Relaxed structures: P21/m ZrTe3(001) on P-4m2 InGaAs2(100) [zincblende (110)]

1 cell of ZrTe3(001) on 1 of InGaAs2(100), with [010] along [010]; the film is strained by +4.0% and +0.2% in the plane and −1.2% along its normal. The learned potential PET-MAD placed the film on the substrate, for up to three pairs of terminations. DFT then relaxed up to 6 Å on each side of the interface, with the rest of the substrate held and the rest of the film rigid, and the same atoms of each slab alone.

The interface (12 As, 6 Ga, 6 In, 12 Te and 4 Zr atoms), relaxed in r2SCAN+rVV10:
40
Lattice="4.1287 0 0 0 5.929 0 0 0 56" pbc="T T F"
As 4.125 1.472 6.742
Ga 2.061 2.571 7.511
In 0.001 0.029 8.977
As 2.063 4.346 9.171
As 0.002 1.565 11.147
Ga 2.066 2.944 11.213
In 0 0 13.249
As 2.064 4.327 13.249
As 0 1.602 15.313
Ga 2.064 2.965 15.313
In 0 0 17.377
As 2.064 4.327 17.377
As 0 1.602 19.442
Ga 2.064 2.965 19.442
In 0 0 21.506
As 2.064 4.327 21.506
As 0 1.602 23.57
Ga 2.064 2.965 23.57
As 2.065 4.314 25.63
In 0 5.925 25.636
As 0 1.608 27.72
Ga 2.065 2.987 27.729
In 0 5.599 29.441
As 2.065 4.107 29.898
Te 0.001 0.576 32.574
Te 0.002 3.323 32.909
Zr 2.066 1.866 34.43
Te 2.066 4.835 35.558
Te 0.001 1.836 36.581
Zr 0.001 4.815 37.713
Te 2.071 3.409 39.348
Te 2.06 0.236 39.426
Te 4.127 1.878 42.698
Te 0.002 4.623 42.797
Zr 2.065 3.216 44.426
Te 2.065 0.266 45.554
Te 4.128 3.219 46.584
Zr 0.002 0.264 47.715
Te 2.063 1.622 49.394
Te 2.073 4.797 49.358

The strained slab of P21/m ZrTe3(001) alone (12 Te and 4 Zr atoms), relaxed in r2SCAN+rVV10:
16
Lattice="4.1287 0 0 0 5.929 0 0 0 30.24" pbc="T T F"
Te 0 0.362 6.763
Te 0.002 3.105 6.821
Zr 2.066 1.717 8.496
Te 2.069 4.687 9.616
Te 0.002 1.713 10.638
Zr 0.005 4.683 11.77
Te 2.075 3.278 13.404
Te 2.064 0.105 13.482
Te 0.002 1.747 16.754
Te 0.006 4.491 16.854
Zr 2.069 3.085 18.483
Te 2.069 0.135 19.611
Te 0.003 3.088 20.641
Zr 0.006 0.132 21.771
Te 2.076 4.665 23.414
Te 2.067 1.49 23.45

The interface (12 As, 6 Ga, 6 In, 12 Te and 4 Zr atoms), relaxed in r2SCAN+rVV10:
40
Lattice="4.1287 0 0 0 5.929 0 0 0 56" pbc="T T F"
As 2.058 4.101 6.868
In 4.123 5.509 7.507
As 0 1.605 9.115
Ga 2.066 2.978 9.068
As 2.065 4.307 11.184
In 0.001 5.923 11.207
As 0 1.602 13.256
Ga 2.064 2.965 13.256
In 0 0 15.321
As 2.064 4.327 15.321
As 0 1.602 17.385
Ga 2.064 2.965 17.385
In 0 0 19.449
As 2.064 4.327 19.449
As 0 1.602 21.514
Ga 2.064 2.965 21.514
In 0 0 23.578
As 2.064 4.327 23.578
Ga 2.063 2.94 25.609
As 4.128 1.57 25.672
As 2.063 4.337 27.652
In 4.127 0.004 27.803
Ga 2.062 2.607 29.362
As 4.127 1.434 30.005
Te 2.061 3.683 32.482
Te 2.062 0.499 32.874
Zr 4.126 4.947 34.361
Te 4.125 1.997 35.494
Te 2.061 4.929 36.517
Zr 2.061 1.983 37.647
Te 0.002 0.578 39.282
Te 4.12 3.334 39.36
Te 2.058 4.976 42.632
Te 2.062 1.791 42.731
Zr 4.125 0.385 44.36
Te 4.125 3.364 45.488
Te 2.059 0.388 46.519
Zr 2.062 3.361 47.649
Te 0.004 1.965 49.292
Te 4.123 4.719 49.328
